Relaxed surfaces of Ag4In (I4/m)

Miller indices refer to the conventional cell with roughly a = 6.6 Å, c = 4.3 Å. A slab's termination, or an adsorbate's site, needn't be the most stable one. Unless it was free, the lattice is the bulk crystal's, which may come from another functional.

A (121) slab (12 Ag and 3 In atoms), relaxed in RPBE:
15
Lattice="5.2357 0 0 2.6528 7.5772 0 0 0 19.3748" pbc="T T F"
In 4.359 1.503 7.02
Ag 1.762 3.008 7.223
Ag 4.349 4.525 7.229
Ag 6.99 6.033 7.194
Ag 4.392 7.547 7.234
Ag 3.489 0.015 9.674
Ag 0.863 1.468 9.7
Ag 3.497 2.979 9.72
In 6.12 4.53 9.687
Ag 3.508 6.082 9.654
Ag 2.613 1.513 12.14
Ag 2.655 4.536 12.145
Ag 5.25 3.027 12.18
Ag 5.243 6.053 12.152
In 2.646 7.557 12.355

A (121) slab with CO added as an adsorbate (12 Ag, 1 C, 3 In and 1 O atoms), relaxed in RPBE with the first 10 atoms held:
17
Lattice="5.2357 0 0 -2.5829 7.5772 0 0 0 19.3748" pbc="T T F"
In 4.359 1.503 5.77
Ag 1.754 6.033 5.944
Ag 1.762 3.008 5.973
Ag -0.887 4.525 5.979
Ag -0.844 7.547 5.984
Ag 3.489 0.015 8.424
In 0.884 4.53 8.437
Ag -1.728 6.082 8.404
Ag 0.863 1.468 8.45
Ag 3.497 2.979 8.47
Ag 2.609 1.51 10.855
Ag 2.653 4.557 10.85
Ag -0.001 6.066 10.888
In 5.211 0.007 11.029
Ag 0.044 3.073 11.115
C 0.121 3.201 13.481
O 0.609 3.593 14.441

A (121) slab with CO added as an adsorbate (12 Ag, 1 C, 3 In and 1 O atoms), relaxed in RPBE with the first 10 atoms held:
17
Lattice="5.2357 0 0 -2.5829 7.5772 0 0 0 19.3748" pbc="T T F"
In 4.359 1.503 5.77
Ag 1.754 6.033 5.944
Ag 1.762 3.008 5.973
Ag -0.887 4.525 5.979
Ag -0.844 7.547 5.984
Ag 3.489 0.015 8.424
In 0.884 4.53 8.437
Ag -1.728 6.082 8.404
Ag 0.863 1.468 8.45
Ag 3.497 2.979 8.47
Ag 2.635 4.52 10.802
Ag 2.609 1.514 10.909
Ag 0.013 2.942 11
Ag -0.02 6.134 10.988
In 5.204 0.011 11.08
C -0.162 4.468 12.704
O -0.198 4.495 13.864
